Relaxed structures from a DFT study of these cases:
- bulk wurtzite Al0.67Sc0.33N; ordered alloy with zigzag chains of the rarer cation, stress-free
- bulk CsCl-type CoAl; stress-free
- a shorted capacitor of wurtzite Al0.67Sc0.33N (0001) between Al-ended CoAl(001) electrodes; 8 cation planes thick, ordered alloy with zigzag chains of the rarer cation, CsCl-type CoAl strained to fit the film, abrupt single-domain model

They can include metastable forms, forms that only their symmetry keeps from distorting, and reference structures, such as a clean host or a free molecule. Many lattices were held, and may come from another functional. Learned potentials proposed many of the starting structures, and made any amorphous part.

An electrode's bulk crystal (CoAl), relaxed in r2SCAN+rVV10 with the lattice free:
{"group": "Pm-3m", "cell": {"a": 2.817}, "sites": [["Al", "1b", 0.5, 0.5, 0.5], ["Co", "1a", 0, 0, 0]]}

A periodic stack of film and electrode (88 Al, 30 Co, 72 N and 24 Sc atoms), relaxed in r2SCAN+rVV10 with its third lattice vector free:
214
Lattice="5.6364 0 0 -2.8182 14.7152 0 2.4382 3.8739 31.1837" pbc="T T T"
N 2.891 1.736 1.795
N 0.071 3.143 1.761
N 0.073 6.665 1.758
N 2.893 8.07 1.792
N 2.983 11.636 1.819
N 0.164 12.888 1.82
N 2.659 4.903 1.899
N -0.104 9.777 2.031
N 2.714 14.747 2.03
Sc 4.744 4.904 2.327
Al 4.684 1.695 2.416
Al 1.855 3.211 2.38
Al 1.855 6.596 2.378
Al -0.951 8.112 2.415
Sc 1.981 9.864 2.364
Al -0.892 11.471 2.436
Al 1.926 13.054 2.435
Sc -0.839 14.658 2.366
N 4.61 1.801 4.287
N 1.793 3.127 4.264
N 1.793 6.68 4.262
N -1.026 8.005 4.285
N -0.988 11.583 4.311
N 1.83 12.941 4.312
N 4.836 4.903 4.464
N 2.053 9.817 4.498
N -0.766 14.706 4.501
Sc 2.752 4.904 4.838
Sc -0.046 9.788 4.821
Sc 2.772 14.734 4.824
Al 2.839 1.689 4.906
Al 0.018 3.232 4.905
Al 0.019 6.574 4.903
Al 2.839 8.118 4.905
Al 2.868 11.498 4.928
Al 0.05 13.025 4.929
N 2.918 1.79 6.782
N 0.103 3.129 6.78
N 0.102 6.678 6.779
N 2.919 8.018 6.781
N 2.933 11.593 6.8
N 0.114 12.929 6.801
N 2.683 4.904 6.968
N -0.127 9.8 6.966
N 2.691 14.722 6.97
Sc 4.771 4.904 7.333
Sc 1.962 9.808 7.318
Sc -0.855 14.714 7.318
Al 4.698 1.685 7.4
Al 1.878 3.226 7.408
Al 1.877 6.582 7.407
Al 4.698 8.123 7.4
Al -0.926 11.482 7.409
Al 1.892 13.038 7.408
N 4.623 1.784 9.275
N 1.805 3.126 9.281
N 1.803 6.683 9.28
N 4.623 8.024 9.275
N -1.001 11.583 9.284
N 1.815 12.937 9.282
N 4.852 4.905 9.474
N 2.04 9.807 9.467
N -0.777 14.714 9.468
Sc 2.762 4.906 9.838
Sc -0.049 9.801 9.83
Sc 2.769 14.718 9.822
Al 2.848 1.683 9.896
Al 5.664 3.221 9.898
Al 0.027 6.588 9.901
Al 2.847 8.124 9.897
Al 2.853 11.49 9.893
Al 0.035 13.03 9.896
N 2.926 1.785 11.769
N 5.743 3.118 11.768
N 0.106 6.691 11.772
N 2.925 8.02 11.77
N 2.928 11.594 11.765
N 0.11 12.928 11.771
N 2.685 4.907 11.984
N -0.13 9.804 11.98
N 2.689 14.715 11.97
Sc 4.79 4.905 12.306
Sc 1.974 9.808 12.304
Sc -0.85 14.713 12.3
Al 4.701 1.686 12.395
Al 1.878 3.216 12.396
Al 1.876 6.597 12.408
Al 4.694 8.118 12.407
Al -0.937 11.494 12.394
Al 1.886 13.026 12.392
N 4.623 1.792 14.27
N 1.8 3.112 14.266
N 1.79 6.705 14.284
N 4.608 8.012 14.284
N 4.619 11.602 14.267
N 1.808 12.923 14.27
N 4.876 4.903 14.432
N 2.061 9.813 14.43
N -0.772 14.715 14.437
Sc 2.778 4.907 14.757
Sc -0.036 9.808 14.756
Sc 2.769 14.715 14.772
Al 5.666 3.232 14.895
Al 5.652 6.578 14.912
Al 2.834 8.139 14.915
Al 2.849 11.482 14.897
Al 0.028 13.036 14.873
Al 0.026 16.395 14.876
N 5.738 3.126 16.785
N 5.703 6.675 16.807
N 2.884 8.04 16.813
N -0.116 9.825 16.849
N 2.916 11.587 16.79
N 0.093 12.951 16.753
N 0.095 16.48 16.755
N 2.699 4.889 16.85
N 2.687 14.716 16.911
Sc -0.87 14.717 17.296
Al 1.909 3.236 17.389
Sc 4.733 4.888 17.385
Al 1.877 6.531 17.397
Al 4.701 8.182 17.396
Sc 1.911 9.827 17.406
Al 4.73 11.477 17.381
Al 1.866 13.051 17.382
Al 1.869 16.384 17.384
Al 4.182 2.828 20.09
Al 7.076 2.862 20.106
Al 1.405 5.872 20.112
Al 4.233 8.711 20.103
Al 1.352 11.821 20.084
Al 4.257 11.775 20.101
Al 1.328 14.677 20.127
Al 4.187 5.877 20.22
Al 1.354 8.688 20.203
Al 4.259 14.684 20.256
Co 5.629 4.336 21.524
Co 2.803 10.267 21.473
Co 5.625 10.258 21.549
Co 2.806 4.347 21.579
Co 2.799 7.3 21.633
Co 5.618 7.275 21.64
Co -0.012 13.211 21.642
Co 2.799 13.23 21.564
Co 2.799 16.131 21.573
Co -0.006 16.151 21.648
Al 4.207 8.799 22.937
Al 1.4 11.736 22.949
Al 4.222 2.892 22.993
Al 7.025 2.886 22.993
Al 1.393 5.792 22.975
Al 4.208 5.796 22.994
Al 1.391 8.797 22.962
Al 4.202 11.736 22.952
Al 1.397 14.68 23.011
Al 4.21 14.683 23.024
Co 2.796 10.277 24.345
Co 2.805 4.34 24.42
Co 5.62 4.343 24.405
Co 2.791 7.288 24.366
Co 5.619 7.285 24.368
Co 5.618 10.274 24.352
Co -0.018 13.203 24.41
Co 2.804 13.208 24.407
Co -0.01 16.143 24.437
Co 2.804 16.141 24.427
Al 1.384 8.78 25.704
Al 4.203 8.779 25.654
Al 4.204 5.825 25.783
Al 7.029 5.806 25.761
Al 4.206 11.734 25.773
Al 1.391 11.752 25.754
Al 1.399 14.656 25.824
Al 4.217 14.66 25.836
Al 1.396 17.611 25.839
Al 4.22 17.612 25.828
Co 2.738 7.314 27.127
Co 5.659 7.321 27.136
Co 2.74 10.249 27.121
Co 5.66 10.242 27.129
Co 5.625 4.408 27.231
Co 5.627 13.147 27.23
Co 0.001 16.111 27.236
Co 2.818 16.158 27.232
Co 2.797 4.374 27.3
Co 2.799 13.182 27.296
Al 4.192 8.783 28.211
Al 6.997 5.783 28.589
Al 4.164 6.107 28.576
Al 1.438 8.777 28.59
Al 4.168 11.457 28.572
Al 1.362 11.774 28.587
Al 1.435 14.886 28.63
Al 4.252 17.382 28.631
Al 4.284 14.381 28.699
Al 1.464 17.891 28.702
N 4.185 6.844 30.417
N 4.187 10.706 30.41
N 6.999 5.69 30.479
N 1.365 11.865 30.476
N 1.508 15.339 30.518
N 4.325 16.931 30.518
N 1.624 8.777 30.58
N 4.486 13.841 30.663
N 1.668 18.428 30.662
Sc 5.175 8.774 30.957
Sc 2.439 3.971 31.058
Al 5.264 5.454 31.103
Al 2.424 7.103 31.057
Al 2.425 10.45 31.054
Al 5.266 12.099 31.101
Sc 2.439 13.584 31.06
Al 5.364 15.448 31.132
Al 2.545 16.822 31.132
